Relaxed structures from a DFT study of these cases:
- Re (P63/mmc)
- pseudomorphic Re on Pt(110)

They can include metastable forms and reference structures, such as a clean host or a free molecule. Learned potentials proposed many of the starting structures, and made any amorphous part.

Whole layers (Pt11Re, net moment 0.3 μB), relaxed in r2SCAN+rVV10 with the first 3 atoms held:
12
Lattice="2.7759 0 0 0 3.9257 0 0 0 35.9" pbc="T T F"
Pt 0 0 2
Pt 1.388 1.963 3.388
Pt 0 0 4.776
Pt 1.387 1.963 6.178
Pt 2.775 0 7.557
Pt 1.386 1.963 8.956
Pt 2.773 0 10.337
Pt 1.385 1.963 11.745
Pt 2.772 0 13.125
Pt 1.384 1.963 14.527
Pt 2.772 0 16.099
Re 1.384 1.963 17.089

Whole layers (Pt11Re), relaxed in PBEsol with the first 3 atoms held:
12
Lattice="2.7707 0 0 0 3.9184 0 0 0 35.8332" pbc="T T F"
Pt 0 0 1.996
Pt 1.385 1.959 3.382
Pt 0 0 4.767
Pt 1.385 1.959 6.16
Pt 0 0 7.538
Pt 1.386 1.959 8.934
Pt 0 0 10.308
Pt 1.386 1.959 11.712
Pt 0 0 13.089
Pt 1.386 1.959 14.481
Pt 0.001 0 16.056
Re 1.386 1.959 17.034

Whole layers (Pt11Re), relaxed in rev-vdW-DF2 with the first 3 atoms held:
12
Lattice="2.7964 0 0 0 3.9547 0 0 0 36.1653" pbc="T T F"
Pt 0 0 2.015
Pt 1.398 1.977 3.413
Pt 0 0 4.811
Pt 1.398 1.977 6.22
Pt 2.796 0 7.609
Pt 1.397 1.977 9.019
Pt 2.795 0 10.406
Pt 1.397 1.977 11.824
Pt 2.795 0 13.213
Pt 1.397 1.977 14.619
Pt 2.795 0 16.216
Re 1.397 1.977 17.189

Whole layers (Pt11Re), relaxed in RPBE with the first 3 atoms held:
12
Lattice="2.8235 0 0 0 3.993 0 0 0 36.5153" pbc="T T F"
Pt 0 0 2.034
Pt 1.412 1.997 3.446
Pt 0 0 4.858
Pt 1.413 1.997 6.282
Pt 0.002 0 7.683
Pt 1.415 1.997 9.108
Pt 0.004 0 10.508
Pt 1.416 1.997 11.943
Pt 0.005 0 13.342
Pt 1.417 1.997 14.768
Pt 0.005 0 16.391
Re 1.416 1.997 17.346

Whole layers (Pt11Re2), relaxed in PBEsol with the first 3 atoms held:
13
Lattice="2.7707 0 0 0 3.9184 0 0 0 35.8332" pbc="T T F"
Pt 0 0 1.996
Pt 1.385 1.959 3.382
Pt 0 0 4.767
Pt 1.385 1.959 6.161
Pt 2.77 0 7.538
Pt 1.386 1.959 8.932
Pt 0.001 0 10.317
Pt 1.381 1.959 11.71
Pt 2.764 0 13.105
Pt 1.383 1.959 14.496
Pt 2.764 0 15.888
Re 1.477 1.959 17.314
Re 2.555 0 18.456

Whole layers (Pt11Re2), relaxed in rev-vdW-DF2 with the first 3 atoms held:
13
Lattice="2.7964 0 0 0 3.9547 0 0 0 36.1653" pbc="T T F"
Pt 0 0 2.015
Pt 1.398 1.977 3.413
Pt 0 0 4.811
Pt 1.399 1.977 6.221
Pt 0.002 0 7.61
Pt 1.403 1.977 9.017
Pt 0.005 0 10.415
Pt 1.398 1.977 11.821
Pt 2.795 0 13.229
Pt 1.404 1.977 14.634
Pt 0.001 0 16.038
Re 1.51 1.977 17.476
Re 2.555 0 18.625

Whole layers (Pt11Re2), relaxed in RPBE with the first 3 atoms held:
13
Lattice="2.8235 0 0 0 3.993 0 0 0 36.5153" pbc="T T F"
Pt 0 0 2.034
Pt 1.412 1.997 3.446
Pt 0 0 4.858
Pt 1.413 1.997 6.283
Pt 0.002 0 7.683
Pt 1.416 1.997 9.105
Pt 0.005 0 10.516
Pt 1.412 1.997 11.936
Pt 2.822 0 13.359
Pt 1.417 1.997 14.777
Pt 2.821 0 16.193
Re 1.531 1.997 17.653
Re 2.572 0 18.789

Whole layers (Pt11Re2, net moment 1.5 μB), relaxed in r2SCAN+rVV10 with the first 3 atoms held:
13
Lattice="2.7759 0 0 0 3.9257 0 0 0 35.9" pbc="T T F"
Pt 0 0 2
Pt 1.388 1.963 3.388
Pt 0 0 4.776
Pt 1.388 1.963 6.177
Pt 0.001 0 7.556
Pt 1.391 1.963 8.954
Pt 0.002 0 10.342
Pt 1.385 1.963 11.738
Pt 2.772 0 13.136
Pt 1.393 1.963 14.531
Pt 2.772 0 15.927
Re 1.494 1.963 17.354
Re 2.518 0 18.503

Whole layers (Pt11Re3), relaxed in PBEsol with the first 3 atoms held:
14
Lattice="2.7707 0 0 0 3.9184 0 0 0 35.8332" pbc="T T F"
Pt 0 0 1.996
Pt 1.385 1.959 3.382
Pt 0 0 4.767
Pt 1.385 1.959 6.161
Pt 2.77 0 7.536
Pt 1.384 1.959 8.927
Pt 2.769 0 10.314
Pt 1.383 1.959 11.701
Pt 2.768 0 13.104
Pt 1.383 1.959 14.495
Pt 2.768 0 15.915
Re 1.383 1.959 17.295
Re 2.769 0 18.648
Re 1.383 1.959 19.746

Whole layers (Pt11Re3), relaxed in rev-vdW-DF2 with the first 3 atoms held:
14
Lattice="2.7964 0 0 0 3.9547 0 0 0 36.1653" pbc="T T F"
Pt 0 0 2.015
Pt 1.398 1.977 3.413
Pt 0 0 4.811
Pt 1.398 1.978 6.22
Pt 0 0 7.607
Pt 1.399 1.978 9.011
Pt 0.001 0 10.412
Pt 1.4 1.978 11.811
Pt 0.001 0.001 13.229
Pt 1.397 1.978 14.633
Pt 2.792 0.001 16.065
Re 1.404 1.978 17.456
Re 2.773 0.001 18.812
Re 1.401 1.978 19.911

Whole layers (Pt11Re3), relaxed in RPBE with the first 3 atoms held:
14
Lattice="2.8235 0 0 0 3.993 0 0 0 36.5153" pbc="T T F"
Pt 0 0 2.034
Pt 1.412 1.997 3.446
Pt 0 0 4.858
Pt 1.41 1.996 6.282
Pt 2.821 0 7.68
Pt 1.408 1.996 9.099
Pt 2.819 3.992 10.514
Pt 1.407 1.996 11.926
Pt 2.816 3.992 13.359
Pt 1.399 1.996 14.777
Pt 2.806 3.992 16.225
Re 1.411 1.996 17.628
Re 2.777 3.992 18.989
Re 1.403 1.996 20.081

Whole layers (Pt11Re3, net moment 2.1 μB), relaxed in r2SCAN+rVV10 with the first 3 atoms held:
14
Lattice="2.7759 0 0 0 3.9257 0 0 0 35.9" pbc="T T F"
Pt 0 0 2
Pt 1.388 1.963 3.388
Pt 0 0 4.776
Pt 1.388 1.963 6.178
Pt 0 0 7.561
Pt 1.388 1.963 8.951
Pt 0 0 10.351
Pt 1.388 1.963 11.741
Pt 0 0 13.149
Pt 1.388 1.963 14.561
Pt 0 0 16.063
Re 1.388 1.963 17.201
Re 1.388 0 18.817
Re 1.388 1.963 20.125

Whole layers (Pt11Re3, net moment 1.2 μB), relaxed in r2SCAN+rVV10 with the first 3 atoms held:
14
Lattice="2.7759 0 0 0 3.9257 0 0 0 35.9" pbc="T T F"
Pt 0 0 2
Pt 1.388 1.963 3.388
Pt 0 0 4.776
Pt 1.388 1.963 6.176
Pt 0 0 7.548
Pt 1.388 1.964 8.947
Pt 0 0.001 10.322
Pt 1.388 1.964 11.72
Pt 0 0.002 13.099
Pt 1.388 1.965 14.529
Pt 0 0.002 15.858
Re 0 1.965 17.529
Re 1.388 0.002 18.414
Re 1.388 1.965 19.886

Whole layers (Pt11Re3, net moment 1.3 μB), relaxed in r2SCAN+rVV10 with the first 3 atoms held:
14
Lattice="2.7759 0 0 0 3.9257 0 0 0 35.9" pbc="T T F"
Pt 0 0 2
Pt 1.388 1.963 3.388
Pt 0 0 4.776
Pt 1.388 1.963 6.178
Pt 0 0 7.553
Pt 1.388 1.963 8.95
Pt 0 0 10.334
Pt 1.388 1.963 11.727
Pt 0 0 13.105
Pt 1.388 1.963 14.546
Pt 0 0.001 15.824
Re 0 1.963 17.404
Re 0 0.001 18.981
Re 1.388 1.963 19.793

Whole layers (Pt11Re3, net moment 1.8 μB), relaxed in r2SCAN+rVV10 with the first 3 atoms held:
14
Lattice="2.7759 0 0 0 3.9257 0 0 0 35.9" pbc="T T F"
Pt 0 0 2
Pt 1.388 1.963 3.388
Pt 0 0 4.776
Pt 1.388 1.963 6.176
Pt 0 0 7.553
Pt 1.388 1.963 8.948
Pt 0.002 0 10.339
Pt 1.391 1.963 11.728
Pt 0.002 0 13.136
Pt 1.387 1.963 14.529
Pt 2.772 0 15.953
Re 1.395 1.963 17.341
Re 2.751 0 18.684
Re 1.388 1.963 19.782

Whole layers (Pt11Re), relaxed in r2SCAN+rVV10 with the first 3 atoms held:
12
Lattice="2.7759 0 0 0 3.9257 0 0 0 35.9" pbc="T T F"
Pt 0 0 2
Pt 1.388 1.963 3.388
Pt 0 0 4.776
Pt 1.389 1.963 6.179
Pt 0.001 0 7.55
Pt 1.39 1.963 8.958
Pt 0.002 0 10.333
Pt 1.391 1.963 11.712
Pt 0.003 0 13.13
Pt 1.391 1.963 14.49
Re 0.003 0 15.821
Pt 1.39 1.963 17.119

Whole layers (Pt11Re), relaxed in PBEsol with the first 3 atoms held:
12
Lattice="2.7707 0 0 0 3.9184 0 0 0 35.8332" pbc="T T F"
Pt 0 0 1.996
Pt 1.385 1.959 3.382
Pt 0 0 4.767
Pt 1.384 1.959 6.166
Pt 2.768 0 7.538
Pt 1.381 1.959 8.941
Pt 2.765 0 10.316
Pt 1.379 1.959 11.694
Pt 2.763 0 13.108
Pt 1.377 1.959 14.465
Re 2.762 0 15.801
Pt 1.377 1.959 17.087

Whole layers (Pt11Re), relaxed in rev-vdW-DF2 with the first 3 atoms held:
12
Lattice="2.7964 0 0 0 3.9547 0 0 0 36.1653" pbc="T T F"
Pt 0 0 2.015
Pt 1.398 1.977 3.413
Pt 0 0 4.811
Pt 1.399 1.977 6.224
Pt 0.002 0 7.606
Pt 1.402 1.978 9.022
Pt 0.005 0 10.409
Pt 1.404 1.978 11.798
Pt 0.006 0 13.226
Pt 1.405 1.978 14.595
Re 0.006 0 15.932
Pt 1.405 1.978 17.238

Whole layers (Pt11Re), relaxed in RPBE with the first 3 atoms held:
12
Lattice="2.8235 0 0 0 3.993 0 0 0 36.5153" pbc="T T F"
Pt 0 0 2.034
Pt 1.412 1.997 3.446
Pt 0 0 4.858
Pt 1.413 1.997 6.286
Pt 0.002 0 7.679
Pt 1.415 1.997 9.111
Pt 0.004 0 10.511
Pt 1.416 1.997 11.912
Pt 0.005 0 13.358
Pt 1.417 1.997 14.737
Re 0.005 0 16.075
Pt 1.417 1.997 17.396
